Relaxed point defects in Cs2In2Sb3 (P21/c)

Each is one defect in a periodic cell, named by the atoms that it adds and removes. Nearby atoms may have rearranged, and its site needn't be the most stable one. Unless it was free, the lattice is the bulk crystal's, which may come from another functional.

One In vacancy (Cs32In31Sb48, net moment 1 μB), relaxed in r2SCAN+rVV10:
111
Lattice="0 -15.1823 0 -15.9114 -15.1823 0.0306 0.2093 0 -18.0056" pbc="T T T"
Cs -9.985 -22.574 -17.87
Cs -10.011 -15.045 -17.789
Cs -13.308 -26.143 -17.725
Cs -13.322 -18.752 -17.623
Cs -14.853 -22.342 -16.176
Sb -5.122 -18.574 -16.172
Sb -5.098 -10.972 -16.177
Cs -8.971 -18.791 -16.067
Cs -14.565 -14.57 -16.084
Cs -8.923 -11.031 -16.102
Sb -2.491 -14.716 -15.945
Sb -2.592 -7.099 -15.904
Sb -0.191 -11.04 -15.017
Sb -0.249 -3.504 -14.983
In -2.765 -17.318 -14.867
Sb -11.839 -16.648 -14.873
Sb -7.317 -14.912 -14.896
In -2.751 -9.714 -14.877
Sb -11.817 -24.033 -14.809
In -4.845 -13.428 -14.785
Sb -7.355 -7.313 -14.814
Sb -11.701 -21.159 -14.725
In -4.909 -5.818 -14.723
In -6.322 -17.407 -13.848
In -6.275 -9.794 -13.833
In -1.294 -13.366 -13.701
In -1.351 -5.799 -13.653
In -14.178 -17.26 -13.385
In -9.315 -13.505 -13.365
In -14.235 -24.749 -13.31
In -9.293 -21.191 -13.125
Sb -12.696 -13.543 -12.695
In -10.714 -17.269 -12.388
In -10.661 -24.837 -12.297
Sb -3.911 -17.387 -12.246
Sb -3.744 -12.686 -12.216
Sb -8.19 -11.112 -12.169
Sb -3.86 -9.824 -12.249
Sb -3.789 -5.066 -12.172
In -12.827 -21.086 -12.095
Sb -8.232 -18.698 -12.132
Sb -15.361 -22.461 -11.958
Sb -15.276 -14.828 -12.046
Sb -12.959 -26.275 -11.195
Sb -10.58 -14.692 -11.07
Sb -13.002 -18.472 -11.03
Cs -6.688 -14.918 -10.991
Cs -6.628 -7.379 -10.916
Sb -10.489 -22.422 -10.814
Cs -0.722 -10.998 -10.773
Cs -0.731 -3.37 -10.832
Cs -2.285 -14.914 -9.385
Cs -2.316 -7.317 -9.361
Cs -5.623 -18.823 -9.117
Cs -5.597 -11.26 -9.124
Cs -10.083 -19.185 -8.888
Cs -10.049 -11.498 -8.878
Cs -13.364 -15.363 -8.709
Cs -13.397 -23.117 -8.641
Cs -14.952 -26.983 -7.181
Cs -14.949 -19.361 -7.249
Sb -5.232 -15.584 -7.188
Sb -5.228 -8.016 -7.163
Cs -9.06 -22.997 -7.054
Cs -9.075 -15.41 -7.083
Sb -2.686 -11.89 -6.908
Sb -2.694 -4.296 -6.929
Sb -0.313 -15.518 -6.031
Sb -0.324 -7.933 -6.014
In -2.865 -16.856 -5.897
In -2.87 -9.273 -5.864
Sb -11.914 -25.297 -5.791
Sb -11.802 -20.548 -5.76
Sb -7.461 -19.259 -5.829
Sb -11.929 -17.687 -5.824
Sb -7.456 -11.671 -5.817
In -5.006 -13.163 -5.729
Sb -11.784 -12.969 -5.743
In -5.011 -5.572 -5.739
In -6.409 -16.769 -4.85
In -6.414 -9.182 -4.829
In -1.43 -13.228 -4.682
In -1.433 -5.615 -4.698
In -14.365 -24.591 -4.313
In -14.372 -16.999 -4.32
In -9.395 -20.564 -4.151
In -9.381 -12.984 -4.137
In -10.791 -16.949 -3.272
Sb -3.981 -16.774 -3.271
In -10.789 -24.55 -3.24
Sb -8.345 -23.051 -3.154
Sb -8.342 -15.468 -3.155
Sb -3.86 -13.92 -3.191
Sb -3.999 -9.17 -3.24
Sb -3.871 -6.312 -3.194
In -12.935 -20.621 -3.143
In -12.933 -13.073 -3.125
Sb -15.474 -26.908 -2.995
Sb -15.489 -19.307 -3
Sb -13.109 -23.237 -2.1
Sb -13.106 -15.685 -2.082
Cs -6.739 -19.2 -1.929
Cs -6.721 -11.635 -1.917
Sb -10.585 -19.377 -1.832
Sb -10.584 -11.811 -1.804
Cs -0.851 -7.97 -1.774
Cs -0.834 -15.574 -1.705
Cs -2.401 -11.671 -0.359
Cs -2.41 -4.065 -0.353
Cs -5.681 -15.355 -0.141
Cs -5.724 -7.721 -0.115

Cd in place of one In atom (CdCs32In31Sb48, charge -1), relaxed in r2SCAN+rVV10:
112
Lattice="0 -15.1823 0 -15.9114 0 0.0306 0.2093 0 -18.0056" pbc="T T T"
Cs -9.973 -15.034 -17.863
Cs -9.968 -7.45 -17.861
Cs -13.275 -11.1 -17.586
Cs -13.283 -3.548 -17.607
Cs -14.851 -14.775 -16.199
Sb -5.135 -10.976 -16.173
Sb -5.126 -3.384 -16.165
Cs -14.871 -7.25 -16.126
Cs -8.957 -3.566 -16.054
Cs -8.976 -11.14 -16.048
Sb -2.603 -14.706 -15.926
Sb -2.603 -7.087 -15.896
Sb -0.215 -11.037 -15.009
Sb -0.223 -3.47 -14.986
In -2.748 -9.721 -14.874
In -2.766 -2.124 -14.857
Sb -7.369 -14.9 -14.819
Sb -11.796 -8.856 -14.823
Sb -7.368 -7.311 -14.82
Sb -11.696 -5.985 -14.752
Sb -11.82 -1.271 -14.808
Sb -11.707 -13.588 -14.734
In -4.913 -13.413 -14.739
In -4.923 -5.82 -14.721
In -6.317 -9.801 -13.843
In -6.305 -2.195 -13.837
In -1.331 -13.339 -13.721
In -1.334 -5.787 -13.64
Cd -14.235 -9.576 -13.315
In -14.259 -1.967 -13.305
In -9.303 -5.995 -13.15
In -9.292 -13.578 -13.14
Sb -3.912 -9.79 -12.251
In -10.725 -9.615 -12.27
In -10.679 -2.025 -12.261
Sb -3.773 -12.657 -12.199
Sb -8.24 -11.095 -12.156
Sb -3.799 -5.06 -12.176
Sb -8.221 -3.516 -12.163
Sb -3.898 -2.195 -12.233
In -12.833 -13.476 -12.098
In -12.864 -5.926 -12.135
Sb -15.381 -14.837 -11.998
Sb -15.391 -7.263 -11.963
Sb -12.996 -3.299 -11.078
Sb -12.998 -10.889 -11.035
Cs -6.642 -14.945 -10.923
Cs -0.713 -10.944 -10.872
Cs -6.653 -7.365 -10.929
Sb -10.459 -14.781 -10.817
Sb -10.48 -7.173 -10.825
Cs -0.744 -3.418 -10.79
Cs -2.306 -14.898 -9.37
Cs -2.32 -7.323 -9.371
Cs -5.627 -11.246 -9.112
Cs -5.627 -3.654 -9.105
Cs -10.081 -11.542 -8.885
Cs -10.08 -3.94 -8.878
Cs -13.4 -7.886 -8.666
Cs -13.392 -0.265 -8.655
Cs -14.948 -11.771 -7.254
Sb -5.224 -8.005 -7.164
Cs -14.944 -4.21 -7.228
Sb -5.222 -0.411 -7.166
Cs -9.067 -7.828 -7.076
Cs -9.061 -0.222 -7.069
Sb -2.699 -11.884 -6.905
Sb -2.696 -4.298 -6.903
Sb -0.319 -7.922 -6.008
Sb -0.32 -0.33 -6.011
In -2.866 -9.264 -5.861
In -2.866 -1.675 -5.864
Sb -7.471 -11.667 -5.82
Sb -11.924 -10.111 -5.798
Sb -7.471 -4.076 -5.82
Sb -11.921 -2.52 -5.804
In -5.016 -13.161 -5.717
Sb -11.808 -12.977 -5.736
In -5.016 -5.573 -5.717
Sb -11.803 -5.388 -5.745
In -6.414 -9.182 -4.833
In -6.412 -1.591 -4.835
In -1.435 -13.206 -4.671
In -1.437 -5.622 -4.666
In -14.369 -9.415 -4.302
In -14.365 -1.821 -4.309
In -9.396 -12.978 -4.136
In -9.395 -5.391 -4.14
In -10.788 -1.776 -3.25
Sb -3.878 -13.91 -3.168
In -10.788 -9.366 -3.248
Sb -3.997 -9.186 -3.232
Sb -3.879 -6.317 -3.164
Sb -3.996 -1.597 -3.234
Sb -8.338 -0.279 -3.15
In -12.942 -13.066 -3.108
Sb -8.338 -7.869 -3.148
In -12.938 -5.477 -3.118
Sb -15.488 -11.719 -2.964
Sb -15.484 -4.126 -2.974
Sb -13.107 -8.091 -2.065
Sb -13.109 -0.506 -2.064
Cs -6.749 -11.615 -1.91
Cs -6.749 -4.026 -1.91
Sb -10.587 -11.803 -1.806
Sb -10.583 -4.212 -1.81
Cs -0.849 -0.396 -1.753
Cs -0.846 -7.988 -1.728
Cs -2.414 -11.678 -0.32
Cs -2.411 -4.081 -0.329
Cs -5.725 -7.738 -0.103
Cs -5.736 -0.148 -0.111

Cd in place of one In atom (CdCs32In31Sb48, charge +1), relaxed in r2SCAN+rVV10:
112
Lattice="0 -15.1823 0 -15.9114 0 0.0306 0.2093 0 -18.0056" pbc="T T T"
Cs -9.989 -7.412 -17.877
Cs -9.968 -15.042 -17.814
Cs -13.331 -10.982 -17.713
Cs -13.341 -3.54 -17.702
Sb -5.108 -10.951 -16.184
Cs -14.868 -7.124 -16.238
Sb -5.098 -3.385 -16.176
Cs -14.716 -14.64 -16.099
Cs -8.908 -3.622 -16.085
Sb -2.524 -14.702 -15.971
Cs -8.968 -11.093 -16.036
Sb -2.598 -7.1 -15.917
Sb -0.198 -11.081 -14.989
Sb -0.235 -3.504 -15.005
Sb -7.265 -14.943 -14.916
In -2.74 -9.713 -14.879
In -2.757 -2.115 -14.871
In -4.862 -13.416 -14.812
Sb -11.866 -8.82 -14.833
Sb -7.381 -7.281 -14.848
Sb -11.892 -1.488 -14.838
Sb -11.722 -5.953 -14.719
In -4.917 -5.817 -14.74
Sb -11.448 -13.929 -14.152
In -6.258 -9.725 -13.86
In -6.28 -2.212 -13.848
In -1.417 -13.361 -13.688
In -1.369 -5.787 -13.667
In -14.308 -9.5 -13.327
In -14.305 -2.083 -13.282
Cd -8.713 -13.407 -13.147
In -9.3 -6.01 -13.123
Sb -3.866 -9.775 -12.255
In -10.678 -9.604 -12.328
In -10.712 -2.185 -12.302
Sb -3.837 -12.649 -12.21
Sb -3.806 -5.084 -12.182
Sb -3.88 -2.22 -12.24
In -13.312 -13.373 -12.076
Sb -8.159 -10.921 -12.092
In -12.866 -5.93 -12.091
Sb -8.204 -3.525 -12.134
Sb -15.567 -14.989 -11.997
Sb -15.419 -7.247 -11.948
Sb -10.671 -14.633 -11.349
Sb -13.031 -10.8 -11.077
Sb -13.024 -3.317 -11.001
Cs -6.653 -7.373 -10.895
Cs -6.602 -15.055 -10.85
Sb -10.523 -7.21 -10.817
Cs -0.779 -10.998 -10.748
Cs -0.793 -3.482 -10.694
Cs -2.358 -14.884 -9.314
Cs -2.333 -7.332 -9.336
Cs -5.605 -11.222 -9.095
Cs -5.615 -3.686 -9.094
Cs -10.084 -11.578 -8.919
Cs -10.053 -4.047 -8.851
Cs -13.406 -7.826 -8.568
Cs -13.356 -0.27 -8.629
Cs -14.946 -11.776 -7.194
Sb -5.233 -7.999 -7.156
Cs -14.947 -4.175 -7.164
Cs -9.063 -7.854 -7.063
Sb -5.222 -0.43 -7.138
Cs -9.035 -0.246 -7.025
Sb -2.704 -11.878 -6.906
Sb -2.701 -4.302 -6.91
Sb -0.333 -7.923 -6.001
Sb -0.308 -0.32 -6.018
In -2.878 -9.263 -5.855
In -2.843 -1.684 -5.865
Sb -7.479 -11.673 -5.818
Sb -11.906 -10.128 -5.8
Sb -7.471 -4.064 -5.804
Sb -11.898 -2.506 -5.799
In -5.018 -13.162 -5.721
Sb -11.789 -12.992 -5.742
In -5.023 -5.568 -5.712
Sb -11.796 -5.372 -5.749
In -6.414 -9.189 -4.831
In -6.388 -1.598 -4.796
In -1.442 -13.21 -4.679
In -1.451 -5.619 -4.674
In -14.358 -9.408 -4.32
In -14.354 -1.795 -4.306
In -9.392 -12.979 -4.122
In -9.393 -5.392 -4.139
Sb -3.864 -13.916 -3.181
In -10.787 -9.367 -3.245
Sb -4.003 -9.184 -3.23
Sb -8.341 -7.873 -3.155
Sb -3.884 -6.317 -3.168
In -10.769 -1.767 -3.244
Sb -3.958 -1.603 -3.239
In -12.942 -13.071 -3.121
In -12.944 -5.443 -3.141
Sb -8.326 -0.272 -3.128
Sb -15.481 -11.718 -2.999
Sb -15.493 -4.11 -3.005
Sb -13.109 -8.058 -2.101
Sb -13.089 -0.496 -2.06
Cs -6.736 -11.633 -1.906
Cs -6.741 -4.03 -1.907
Sb -10.597 -11.808 -1.793
Cs -0.858 -7.981 -1.784
Sb -10.588 -4.204 -1.816
Cs -0.82 -0.361 -1.712
Cs -2.419 -11.651 -0.371
Cs -2.412 -4.07 -0.369
Cs -5.684 -0.178 -0.157
Cs -5.738 -7.726 -0.122

Cd in place of one In atom (CdCs32In31Sb48, atomic moments summing to 0.5 μB), relaxed in r2SCAN+rVV10:
112
Lattice="0 -15.1823 0 -15.9114 0 0.0306 0.2093 0 -18.0056" pbc="T T T"
Cs -9.974 -15.021 -17.864
Cs -9.963 -7.469 -17.865
Cs -13.279 -11.13 -17.616
Cs -13.286 -3.532 -17.636
Cs -14.867 -14.814 -16.239
Cs -14.854 -7.222 -16.204
Sb -5.114 -3.415 -16.167
Sb -5.112 -10.969 -16.146
Cs -8.958 -3.562 -16.077
Cs -8.948 -11.229 -16.028
Sb -2.591 -14.694 -15.916
Sb -2.597 -7.107 -15.898
Sb -0.209 -11.065 -14.988
Sb -0.218 -3.48 -14.991
In -2.76 -2.134 -14.855
Sb -7.377 -14.894 -14.843
Sb -11.742 -13.603 -14.782
In -2.751 -9.727 -14.838
Sb -11.809 -8.88 -14.807
Sb -7.362 -7.346 -14.81
Sb -11.699 -6.013 -14.756
Sb -11.832 -1.277 -14.833
In -4.92 -13.439 -14.73
In -4.91 -5.843 -14.702
In -6.301 -2.181 -13.869
In -6.309 -9.837 -13.799
In -1.334 -13.382 -13.671
In -1.345 -5.78 -13.659
In -14.241 -9.57 -13.294
In -14.248 -1.968 -13.316
Cd -9.319 -13.633 -13.18
In -9.285 -6.012 -13.158
In -10.644 -9.655 -12.273
In -10.639 -1.982 -12.305
In -12.813 -13.521 -12.155
Sb -3.776 -12.678 -12.181
Sb -3.887 -9.81 -12.216
Sb -3.786 -5.077 -12.161
Sb -8.219 -3.517 -12.174
Sb -3.905 -2.211 -12.237
Sb -8.217 -11.149 -12.109
In -12.815 -5.916 -12.127
Sb -15.38 -14.854 -11.973
Sb -15.374 -7.253 -11.971
Sb -12.987 -10.895 -11.071
Sb -12.975 -3.278 -11.087
Cs -6.693 -14.937 -10.951
Cs -6.652 -7.384 -10.895
Sb -10.52 -14.754 -10.793
Cs -0.736 -11.014 -10.769
Sb -10.481 -7.187 -10.827
Cs -0.744 -3.387 -10.783
Cs -2.321 -14.909 -9.351
Cs -2.31 -7.317 -9.342
Cs -5.615 -11.257 -9.096
Cs -5.626 -3.635 -9.108
Cs -10.078 -11.541 -8.85
Cs -10.074 -3.924 -8.877
Cs -13.392 -7.859 -8.613
Cs -13.413 -0.257 -8.608
Cs -14.947 -11.777 -7.189
Sb -5.224 -8.002 -7.159
Cs -14.953 -4.175 -7.2
Sb -5.229 -0.4 -7.166
Cs -9.061 -7.817 -7.066
Cs -9.067 -0.212 -7.07
Sb -2.696 -11.877 -6.899
Sb -2.701 -4.283 -6.909
Sb -0.323 -7.907 -5.996
Sb -0.328 -0.314 -5.996
In -2.865 -9.258 -5.858
In -2.871 -1.662 -5.864
Sb -7.468 -11.659 -5.813
Sb -11.92 -10.1 -5.795
Sb -7.47 -4.066 -5.821
Sb -11.919 -2.511 -5.798
In -5.015 -13.155 -5.714
Sb -11.806 -12.966 -5.735
In -5.017 -5.564 -5.723
Sb -11.806 -5.378 -5.748
In -6.411 -9.176 -4.828
In -6.414 -1.579 -4.838
In -1.444 -13.193 -4.658
In -1.446 -5.602 -4.667
In -14.363 -9.397 -4.301
In -14.361 -1.802 -4.306
In -9.394 -12.969 -4.138
In -9.398 -5.377 -4.149
Sb -3.884 -13.903 -3.164
In -10.783 -9.353 -3.25
Sb -3.996 -9.173 -3.231
Sb -8.336 -7.854 -3.159
Sb -3.885 -6.305 -3.169
In -10.785 -1.767 -3.247
Sb -3.999 -1.587 -3.239
Sb -8.338 -0.268 -3.155
In -12.934 -13.052 -3.111
In -12.937 -5.468 -3.122
Sb -15.482 -11.706 -2.97
Sb -15.481 -4.115 -2.984
Sb -13.104 -8.08 -2.064
Sb -13.104 -0.49 -2.066
Cs -6.742 -11.608 -1.903
Cs -6.747 -4.013 -1.926
Sb -10.577 -11.788 -1.808
Cs -0.85 -7.978 -1.77
Sb -10.582 -4.21 -1.814
Cs -0.854 -0.391 -1.775
Cs -2.411 -4.068 -0.363
Cs -2.419 -11.658 -0.347
Cs -5.734 -7.727 -0.117
Cs -5.736 -0.168 -0.109

One interstitial H atom (Cs32HIn32Sb48, charge +1), loosely relaxed in r2SCAN+rVV10:
113
Lattice="0 -15.1823 0 -15.9114 0 0.0306 0.2093 0 -18.0056" pbc="T T T"
Cs -9.973 -15.03 -17.853
Cs -9.956 -7.44 -17.868
Cs -13.28 -3.47 -17.654
Cs -13.295 -11.113 -17.643
Cs -14.83 -7.066 -16.341
Cs -14.845 -14.808 -16.215
Sb -5.116 -10.985 -16.158
Sb -5.112 -3.388 -16.159
Cs -8.943 -11.17 -16.064
Cs -8.937 -3.571 -16.078
Sb -2.593 -14.687 -15.903
Sb -2.579 -7.107 -15.903
Sb -0.238 -11.085 -15.038
Sb -0.218 -3.489 -15.012
In -2.77 -9.722 -14.866
In -2.758 -2.125 -14.856
Sb -7.36 -14.909 -14.804
Sb -11.837 -8.83 -14.834
Sb -7.36 -7.332 -14.807
Sb -11.815 -1.303 -14.792
Sb -11.712 -13.611 -14.701
In -4.909 -13.414 -14.707
Sb -11.699 -5.97 -14.729
In -4.908 -5.826 -14.723
In -6.265 -9.797 -13.825
In -6.293 -2.207 -13.831
In -1.342 -13.38 -13.662
In -1.346 -5.781 -13.671
In -14.38 -9.434 -13.459
In -14.264 -2.039 -13.311
In -9.284 -13.608 -13.121
In -9.27 -5.982 -13.139
In -10.487 -9.479 -12.358
In -10.668 -2.068 -12.253
Sb -3.763 -12.665 -12.158
Sb -3.856 -9.802 -12.22
Sb -3.779 -5.078 -12.173
Sb -3.884 -2.212 -12.23
In -12.844 -13.795 -12.091
Sb -8.181 -11.126 -12.148
In -12.829 -5.911 -12.109
Sb -8.205 -3.522 -12.139
Sb -15.436 -14.936 -11.95
Sb -15.374 -7.25 -11.944
Sb -12.864 -10.987 -11.541
Sb -12.998 -3.305 -11.049
Cs -6.615 -14.966 -10.886
Cs -6.617 -7.364 -10.886
Sb -10.455 -14.819 -10.781
Cs -0.662 -11.024 -10.764
Sb -10.481 -7.158 -10.79
Cs -0.758 -3.429 -10.732
H -13.397 -10.724 -9.895
Cs -2.326 -14.921 -9.302
Cs -2.319 -7.323 -9.324
Cs -5.613 -11.238 -9.09
Cs -5.619 -3.652 -9.091
Cs -10.121 -11.503 -8.894
Cs -10.059 -3.917 -8.836
Cs -13.385 -7.836 -8.583
Cs -13.396 -0.319 -8.548
Sb -5.225 -8.007 -7.154
Cs -14.961 -4.185 -7.164
Cs -14.993 -11.819 -7.097
Sb -5.232 -0.42 -7.141
Cs -9.047 -7.815 -7.044
Cs -9.053 -0.228 -7.035
Sb -2.711 -11.892 -6.888
Sb -2.705 -4.295 -6.896
Sb -0.326 -7.926 -5.996
Sb -0.334 -0.333 -5.971
In -2.872 -9.27 -5.851
Sb -7.489 -11.665 -5.822
Sb -11.923 -10.111 -5.797
Sb -7.475 -4.074 -5.808
Sb -11.916 -2.531 -5.771
In -2.876 -1.681 -5.841
In -5.037 -13.163 -5.709
Sb -11.795 -12.976 -5.741
In -5.025 -5.573 -5.712
Sb -11.802 -5.394 -5.73
In -6.413 -9.19 -4.829
In -6.418 -1.596 -4.814
In -1.453 -5.622 -4.662
In -1.472 -13.215 -4.642
In -14.361 -9.402 -4.295
In -14.365 -1.825 -4.284
In -9.394 -12.981 -4.128
In -9.394 -5.392 -4.132
Sb -3.906 -13.919 -3.158
In -10.78 -9.362 -3.245
Sb -4.004 -9.19 -3.228
Sb -3.89 -6.324 -3.166
In -10.785 -1.772 -3.228
Sb -4.006 -1.603 -3.218
In -12.946 -13.063 -3.122
Sb -8.333 -7.87 -3.149
In -12.945 -5.479 -3.11
Sb -8.339 -0.275 -3.136
Sb -15.49 -11.718 -2.979
Sb -15.49 -4.137 -2.967
Sb -13.102 -8.094 -2.059
Sb -13.109 -0.489 -2.06
Cs -6.758 -11.611 -1.907
Cs -6.749 -4.03 -1.906
Sb -10.593 -11.801 -1.809
Cs -0.863 -8.003 -1.786
Sb -10.587 -4.218 -1.805
Cs -0.859 -0.399 -1.759
Cs -2.433 -11.661 -0.375
Cs -2.432 -4.074 -0.368
Cs -5.731 -7.737 -0.111
Cs -5.736 -0.148 -0.103

One interstitial H atom (Cs32HIn32Sb48, charge -1), loosely relaxed in r2SCAN+rVV10:
113
Lattice="0 -15.1823 0 -15.9114 0 0.0306 0.2093 0 -18.0056" pbc="T T T"
Cs -10.026 -14.995 -17.821
Cs -10.071 -7.455 -17.75
Cs -13.341 -11.183 -17.619
Cs -13.291 -3.461 -17.59
Sb -5.137 -10.999 -16.155
Sb -5.133 -3.419 -16.157
Cs -14.858 -14.806 -16.148
Cs -8.962 -11.2 -16.067
Cs -14.767 -7.255 -16.12
Cs -8.983 -3.457 -16.071
Sb -2.619 -14.725 -15.897
Sb -2.586 -7.141 -15.917
Sb -0.251 -11.118 -14.963
Sb -0.22 -3.501 -14.979
In -2.773 -2.162 -14.855
Sb -7.397 -14.938 -14.819
In -2.776 -9.751 -14.845
Sb -11.844 -9.153 -14.831
Sb -7.388 -7.347 -14.843
Sb -11.728 -5.634 -14.793
Sb -11.812 -1.259 -14.775
Sb -11.755 -13.475 -14.719
In -4.948 -13.442 -14.724
In -4.924 -5.869 -14.739
H -11.717 -3.835 -14.716
In -6.348 -9.828 -13.827
In -6.322 -2.235 -13.824
In -1.339 -5.829 -13.67
In -1.376 -13.416 -13.646
In -14.192 -9.695 -13.321
In -14.232 -2.016 -13.295
In -9.341 -13.602 -13.151
In -9.346 -5.999 -13.211
In -10.72 -9.704 -12.311
Sb -3.829 -12.681 -12.173
Sb -3.936 -9.81 -12.23
In -12.855 -5.954 -12.178
Sb -3.798 -5.109 -12.189
Sb -8.24 -3.551 -12.151
Sb -3.908 -2.24 -12.232
In -10.7 -2.048 -12.242
In -12.865 -13.51 -12.093
Sb -8.228 -11.157 -12.121
Sb -15.4 -14.899 -11.966
Sb -15.378 -7.333 -12.005
Sb -13.029 -10.92 -10.968
Sb -13.013 -3.348 -11.044
Cs -6.683 -14.977 -10.922
Cs -6.702 -7.362 -10.946
Sb -10.51 -7.217 -10.889
Sb -10.494 -14.784 -10.804
Cs -0.771 -10.992 -10.812
Cs -0.755 -3.442 -10.801
Cs -2.336 -14.92 -9.362
Cs -2.325 -7.334 -9.373
Cs -5.644 -11.239 -9.1
Cs -5.639 -3.662 -9.115
Cs -10.077 -11.536 -8.867
Cs -10.092 -3.977 -8.879
Cs -13.394 -7.821 -8.657
Cs -13.407 -0.268 -8.639
Cs -14.961 -11.752 -7.231
Sb -5.252 -7.987 -7.155
Cs -14.966 -4.162 -7.216
Sb -5.244 -0.402 -7.154
Cs -9.087 -7.805 -7.077
Cs -9.079 -0.219 -7.069
Sb -2.719 -11.87 -6.908
Sb -2.717 -4.282 -6.904
Sb -0.343 -7.896 -6.008
Sb -0.342 -0.31 -6.004
In -2.889 -9.248 -5.863
In -2.885 -1.662 -5.859
Sb -7.481 -11.645 -5.805
Sb -11.934 -10.086 -5.797
Sb -7.488 -4.056 -5.812
Sb -11.93 -2.503 -5.793
In -5.031 -13.149 -5.709
Sb -11.823 -12.954 -5.745
In -5.035 -5.555 -5.709
Sb -11.828 -5.369 -5.728
In -6.436 -9.154 -4.809
In -6.428 -1.573 -4.815
In -1.454 -13.185 -4.672
In -1.452 -5.595 -4.663
In -14.385 -9.383 -4.311
In -14.378 -1.794 -4.309
In -9.415 -12.96 -4.139
In -9.415 -5.37 -4.135
Sb -3.888 -13.898 -3.16
In -10.807 -9.341 -3.238
Sb -4.003 -9.168 -3.23
Sb -3.889 -6.3 -3.16
In -10.805 -1.763 -3.233
Sb -4.005 -1.585 -3.227
In -12.964 -13.036 -3.124
Sb -8.365 -7.844 -3.122
In -12.968 -5.456 -3.101
Sb -8.36 -0.258 -3.139
Sb -15.512 -11.689 -2.984
Sb -15.506 -4.094 -2.971
Sb -13.132 -8.079 -2.065
Sb -13.127 -0.471 -2.072
Cs -6.765 -11.61 -1.897
Cs -6.771 -4.027 -1.894
Sb -10.609 -11.784 -1.815
Sb -10.606 -4.206 -1.801
Cs -0.861 -7.961 -1.712
Cs -0.864 -0.381 -1.74
Cs -2.424 -11.672 -0.318
Cs -2.414 -4.09 -0.319
Cs -5.751 -7.756 -0.112
Cs -5.744 -0.167 -0.099

One interstitial H atom (Cs32HIn32Sb48, atomic moments summing to 0.4 μB), loosely relaxed in r2SCAN+rVV10:
113
Lattice="0 -15.1823 0 -15.9114 0 0.0306 0.2093 0 -18.0056" pbc="T T T"
Cs -10.018 -15 -17.844
Cs -10.043 -7.457 -17.794
Cs -13.361 -11.179 -17.676
Cs -13.318 -3.461 -17.646
Cs -14.877 -14.819 -16.163
Sb -5.129 -10.992 -16.157
Cs -14.805 -7.246 -16.157
Sb -5.116 -3.4 -16.155
Cs -8.93 -11.218 -16.077
Cs -8.935 -3.465 -16.093
Sb -2.616 -14.709 -15.891
Sb -2.593 -7.128 -15.919
Sb -0.247 -11.113 -14.98
Sb -0.21 -3.497 -14.979
Sb -7.386 -14.93 -14.819
In -2.776 -9.738 -14.848
Sb -11.881 -9.212 -14.81
Sb -7.389 -7.327 -14.848
Sb -11.712 -5.69 -14.771
H -11.755 -3.893 -14.838
In -2.76 -2.148 -14.847
Sb -11.832 -1.247 -14.771
Sb -11.734 -13.53 -14.709
In -4.941 -13.432 -14.719
In -4.921 -5.849 -14.74
In -6.329 -9.803 -13.837
In -6.304 -2.22 -13.824
In -1.352 -5.812 -13.676
In -1.374 -13.406 -13.641
In -14.285 -9.674 -13.272
In -14.26 -2.002 -13.279
In -9.298 -5.957 -13.193
In -9.311 -13.61 -13.137
In -10.706 -9.717 -12.272
Sb -3.825 -12.679 -12.166
Sb -3.924 -9.808 -12.23
Sb -3.801 -5.104 -12.183
Sb -3.901 -2.234 -12.226
In -10.696 -2.032 -12.23
In -12.864 -13.53 -12.085
Sb -8.22 -11.142 -12.141
In -12.866 -5.917 -12.147
Sb -8.231 -3.515 -12.138
Sb -15.381 -7.304 -12.002
Sb -15.406 -14.886 -11.95
Sb -13.031 -10.926 -10.995
Sb -13.016 -3.318 -11.032
Cs -6.667 -14.982 -10.904
Cs -6.69 -7.366 -10.929
Sb -10.517 -7.212 -10.922
Sb -10.493 -14.776 -10.797
Cs -0.785 -11.012 -10.757
Cs -0.761 -3.436 -10.772
Cs -2.324 -7.327 -9.354
Cs -2.337 -14.917 -9.346
Cs -5.645 -11.236 -9.097
Cs -5.636 -3.661 -9.106
Cs -10.071 -11.532 -8.854
Cs -10.09 -3.993 -8.867
Cs -13.392 -7.828 -8.636
Cs -13.406 -0.267 -8.608
Cs -14.97 -11.762 -7.199
Sb -5.251 -7.989 -7.156
Cs -14.973 -4.166 -7.194
Sb -5.247 -0.406 -7.15
Cs -9.084 -7.808 -7.069
Cs -9.08 -0.229 -7.057
Sb -2.719 -11.87 -6.907
Sb -2.718 -4.283 -6.903
Sb -0.34 -7.901 -6.005
Sb -0.343 -0.317 -5.999
In -2.888 -9.249 -5.863
In -2.888 -1.665 -5.854
Sb -7.485 -11.652 -5.808
Sb -11.932 -10.088 -5.796
Sb -7.491 -4.061 -5.81
Sb -11.929 -2.511 -5.787
In -5.034 -13.152 -5.714
Sb -11.814 -12.956 -5.746
In -5.035 -5.557 -5.71
Sb -11.825 -5.377 -5.725
In -6.432 -9.165 -4.818
In -6.431 -1.579 -4.816
In -1.466 -13.195 -4.673
In -1.458 -5.599 -4.666
In -14.383 -9.386 -4.309
In -14.378 -1.799 -4.304
In -9.411 -12.966 -4.136
In -9.413 -5.377 -4.133
Sb -3.898 -13.903 -3.165
In -10.805 -9.346 -3.241
Sb -4.007 -9.171 -3.235
Sb -3.892 -6.304 -3.164
In -10.804 -1.767 -3.232
Sb -4.012 -1.59 -3.226
In -12.964 -13.041 -3.133
Sb -8.36 -7.852 -3.133
In -12.969 -5.46 -3.104
Sb -8.359 -0.264 -3.137
Sb -15.515 -11.697 -2.995
Sb -15.509 -4.102 -2.976
Sb -13.131 -8.082 -2.063
Sb -13.127 -0.47 -2.073
Cs -6.764 -11.61 -1.909
Cs -6.765 -4.026 -1.902
Sb -10.609 -11.786 -1.814
Sb -10.605 -4.211 -1.799
Cs -0.866 -0.378 -1.756
Cs -0.864 -7.96 -1.744
Cs -2.431 -11.664 -0.341
Cs -2.419 -4.077 -0.332
Cs -5.745 -7.753 -0.117
Cs -5.744 -0.159 -0.105
